Relaxed structures: I-42d ZnGeAs2(110) on F-43m TbNiSb(110)

2 cells of ZnGeAs2(110) on 3 of TbNiSb(110), with [1-10] along [1-1-2]; the film is strained by −2.0% and −3.3% in the plane and +1.6% along its normal. The learned potential PET-MAD placed the film on the substrate, for up to three pairs of terminations. DFT then relaxed up to 6 Å on each side of the interface, with the rest of the substrate held and the rest of the film rigid, and the same atoms of each slab alone.

The interface (48 As, 24 Ge, 30 Ni, 30 Sb, 30 Tb and 24 Zn atoms), relaxed in r2SCAN+rVV10:
186
Lattice="4.466 6.3159 0 -8.932 6.3159 0 0 0 60.48" pbc="T T F"
Tb -2.236 3.202 7.722
Tb 2.23 3.202 7.722
Sb -6.699 6.381 7.661
Sb -2.233 6.381 7.661
Sb 2.233 6.381 7.661
Tb -2.236 9.518 7.722
Ni -0.003 1.513 7.912
Ni -4.47 7.829 7.912
Ni -0.004 7.829 7.912
Sb -4.468 3.17 9.946
Sb -0.002 3.17 9.946
Sb -4.468 9.486 9.946
Ni -2.233 4.714 9.963
Ni 2.233 4.714 9.963
Tb -4.465 6.309 9.969
Tb 0 6.309 9.969
Ni -2.233 11.03 9.963
Tb -4.465 12.625 9.969
Ni 0 1.579 12.195
Tb -2.233 3.158 12.195
Tb 2.233 3.158 12.195
Sb -6.699 6.316 12.195
Sb -2.233 6.316 12.195
Sb 2.233 6.316 12.195
Ni -4.466 7.895 12.195
Ni 0 7.895 12.195
Tb -2.233 9.474 12.195
Tb 0 0 14.428
Sb -4.466 3.158 14.428
Sb 0 3.158 14.428
Ni -6.699 4.737 14.428
Ni -2.233 4.737 14.428
Ni 2.233 4.737 14.428
Tb -4.466 6.316 14.428
Tb 0 6.316 14.428
Sb -4.466 9.474 14.428
Ni 0 1.579 16.661
Tb -2.233 3.158 16.661
Tb 2.233 3.158 16.661
Sb -6.699 6.316 16.661
Sb -2.233 6.316 16.661
Sb 2.233 6.316 16.661
Ni -4.466 7.895 16.661
Ni 0 7.895 16.661
Tb -2.233 9.474 16.661
Tb 0 0 18.894
Sb -4.466 3.158 18.894
Sb 0 3.158 18.894
Ni -6.699 4.737 18.894
Ni -2.233 4.737 18.894
Ni 2.233 4.737 18.894
Tb -4.466 6.316 18.894
Tb 0 6.316 18.894
Sb -4.466 9.474 18.894
Ni 0 1.579 21.127
Tb -2.233 3.158 21.127
Tb 2.233 3.158 21.127
Sb -6.699 6.316 21.127
Sb -2.233 6.316 21.127
Sb 2.233 6.316 21.127
Ni -4.466 7.895 21.127
Ni 0 7.895 21.127
Tb -2.233 9.474 21.127
Sb -4.477 3.17 23.321
Sb 0.006 3.154 23.334
Ni -2.242 4.763 23.317
Ni -2.245 11.06 23.346
Ni 2.23 4.741 23.351
Tb -4.494 6.325 23.352
Tb 0 6.322 23.371
Tb 4.462 6.314 23.374
Sb -4.484 9.474 23.354
Tb -2.236 3.157 25.496
Ni -0.003 7.952 25.545
Tb -2.225 9.464 25.546
Ni 0.002 1.55 25.594
Tb 2.19 3.166 25.591
Sb -6.692 6.313 25.648
Sb -2.319 6.33 25.568
Sb 2.238 6.322 25.642
Ni -4.496 7.906 25.615
Sb -0.099 3.22 27.693
Sb -4.408 3.302 27.727
Ni -2.339 4.796 27.696
Tb -0.131 6.427 27.728
Sb -4.459 9.639 27.658
Ni -6.594 4.681 27.779
Ni 2.064 4.799 27.823
Tb 0.006 0.143 28.006
Tb -4.479 6.474 27.984
As -6.622 7.821 29.848
Zn -1.471 2.66 30.041
As -1.542 5.081 29.963
Ge 1.237 5.547 29.96
As 0.748 8.103 29.991
Ge -6.356 5.428 30.083
Zn -4.459 8.838 30.356
As -4.226 11.25 30.421
Ge -2.794 5.724 31.986
As -2.833 8.132 32.032
Zn -0.465 8.772 32.004
As -5.04 4.84 32.057
Zn -7.098 8.817 32.081
As -0.518 1.858 32.171
As 1.63 4.919 32.249
Ge 3.853 5.799 32.441
As -1.791 5.002 34.104
Zn -6.026 5.693 34.102
Ge -3.852 8.881 34.145
Ge -1.668 2.614 34.167
Zn 0.471 5.716 34.227
As -6.115 8.092 34.169
As 0.528 8.099 34.151
As -3.83 11.275 34.287
As -0.575 1.796 36.192
Ge 1.691 2.566 36.201
As -5.041 4.957 36.202
As 1.658 4.957 36.202
Zn -2.774 5.72 36.196
Zn 3.925 5.72 36.196
As -2.808 8.111 36.192
Ge -0.542 8.882 36.201
Zn -1.655 2.566 38.228
As -1.694 4.957 38.235
Ge -6.125 5.724 38.229
Ge 0.574 5.724 38.229
As -6.153 8.114 38.225
As 0.546 8.114 38.225
Zn -3.888 8.882 38.228
As -3.927 11.273 38.235
As -0.575 1.799 40.265
Zn 1.692 2.562 40.259
As -5.041 4.954 40.255
As 1.658 4.954 40.255
Ge -2.775 5.724 40.264
Ge 3.924 5.724 40.264
As -2.808 8.115 40.265
Zn -0.541 8.878 40.259
Ge -1.659 2.566 42.292
As -1.687 4.956 42.288
Zn -6.121 5.724 42.291
Zn 0.578 5.724 42.291
As -6.16 8.115 42.298
As 0.539 8.115 42.298
Ge -3.892 8.882 42.292
As -3.92 11.272 42.288
As -0.575 1.796 44.318
Ge 1.691 2.566 44.327
As -5.041 4.957 44.328
As 1.658 4.957 44.328
Zn -2.774 5.72 44.322
Zn 3.925 5.72 44.322
As -2.808 8.111 44.318
Ge -0.542 8.882 44.327
Zn -1.655 2.566 46.354
As -1.694 4.957 46.362
Ge -6.125 5.724 46.355
Ge 0.574 5.724 46.355
As -6.153 8.114 46.351
As 0.546 8.114 46.351
Zn -3.888 8.882 46.354
As -3.927 11.273 46.362
As -0.602 1.815 48.388
Zn 1.673 2.563 48.36
As -5.043 4.964 48.414
As 1.656 4.964 48.414
Ge -2.768 5.737 48.375
Ge 3.932 5.737 48.375
As -2.835 8.131 48.388
Zn -0.56 8.879 48.36
Ge -1.716 2.558 50.443
As -1.659 4.962 50.379
As -6.214 8.065 50.406
As 0.485 8.065 50.406
Ge -3.949 8.874 50.443
As -3.892 11.278 50.379
Zn -6.042 5.648 50.59
Zn 0.657 5.648 50.59
Ge 1.375 2.92 52.014
Zn -3.126 5.904 52.013
Zn 3.574 5.904 52.013
Ge -0.858 9.236 52.014
As -0.736 1.955 52.585
As -2.969 8.271 52.585
As -5.186 5.06 52.859
As 1.513 5.06 52.859

The strained slab of I-42d ZnGeAs2(110) alone (48 As, 24 Ge and 24 Zn atoms), relaxed in r2SCAN+rVV10:
96
Lattice="4.466 6.3159 0 -8.932 6.3159 0 0 0 38.4" pbc="T T F"
As -6.37 8.222 7.616
As 0.328 8.223 7.616
As -1.912 5.118 7.882
As -4.144 11.434 7.882
Ge -6.487 6.072 8.448
Ge 0.212 6.073 8.448
Zn -2.086 2.765 8.472
Zn -4.318 9.081 8.471
Zn 1.725 2.473 9.899
Zn -0.508 8.788 9.9
Ge -2.885 5.737 10.027
Ge 3.814 5.736 10.026
As -0.6 1.826 10.091
As -5.147 4.899 10.058
As 1.552 4.899 10.057
As -2.833 8.142 10.091
Ge -1.702 2.59 12.107
As -1.778 4.983 12.069
Zn -6.202 5.721 12.112
Zn 0.498 5.721 12.112
As -6.207 8.127 12.062
As 0.492 8.126 12.063
Ge -3.935 8.906 12.107
As -4.011 11.299 12.069
As -0.627 1.799 14.114
Ge 1.64 2.57 14.123
As -5.093 4.961 14.124
As 1.606 4.961 14.124
Zn -2.825 5.724 14.118
Zn 3.873 5.724 14.118
As -2.86 8.115 14.114
Ge -0.593 8.886 14.123
Zn -1.707 2.57 16.15
As -6.205 8.118 16.147
As 0.494 8.118 16.147
Zn -3.94 8.886 16.15
As -1.746 4.961 16.157
Ge -6.176 5.728 16.151
Ge 0.523 5.728 16.151
As -3.979 11.277 16.157
As -0.627 1.803 18.187
Zn 1.641 2.566 18.181
As -5.093 4.957 18.177
As 1.606 4.957 18.177
Ge -2.826 5.728 18.186
Ge 3.873 5.728 18.186
As -2.86 8.119 18.187
Zn -0.592 8.882 18.181
Ge -1.71 2.57 20.214
As -1.739 4.96 20.21
Zn -6.173 5.728 20.213
Zn 0.526 5.728 20.213
As -6.212 8.119 20.22
As 0.487 8.119 20.22
Ge -3.943 8.886 20.214
As -3.972 11.276 20.21
As -0.627 1.799 22.24
Ge 1.64 2.57 22.25
Zn -2.825 5.724 22.244
Zn 3.873 5.724 22.244
As -2.86 8.115 22.24
Ge -0.593 8.886 22.25
As -5.093 4.961 22.251
As 1.606 4.961 22.251
Zn -1.707 2.57 24.276
As -1.746 4.961 24.284
Ge -6.176 5.728 24.277
Ge 0.523 5.728 24.277
As -6.205 8.118 24.273
As 0.494 8.118 24.273
Zn -3.94 8.886 24.276
As -3.979 11.277 24.284
As -0.654 1.819 26.31
Zn 1.621 2.567 26.282
As -5.095 4.968 26.336
As 1.604 4.968 26.336
Ge -2.819 5.741 26.297
Ge 3.88 5.741 26.297
As -2.887 8.135 26.31
Zn -0.612 8.883 26.282
As -1.71 4.966 28.301
As -6.266 8.069 28.328
As 0.433 8.069 28.328
As -3.943 11.281 28.301
Ge -1.768 2.562 28.365
Ge -4.001 8.878 28.365
Zn -6.093 5.652 28.512
Zn 0.606 5.652 28.512
Ge 1.324 2.924 29.936
Zn -3.177 5.908 29.935
Zn 3.522 5.907 29.935
Ge -0.909 9.24 29.936
As -0.788 1.959 30.507
As -3.021 8.275 30.507
As -5.237 5.064 30.781
As 1.462 5.064 30.781
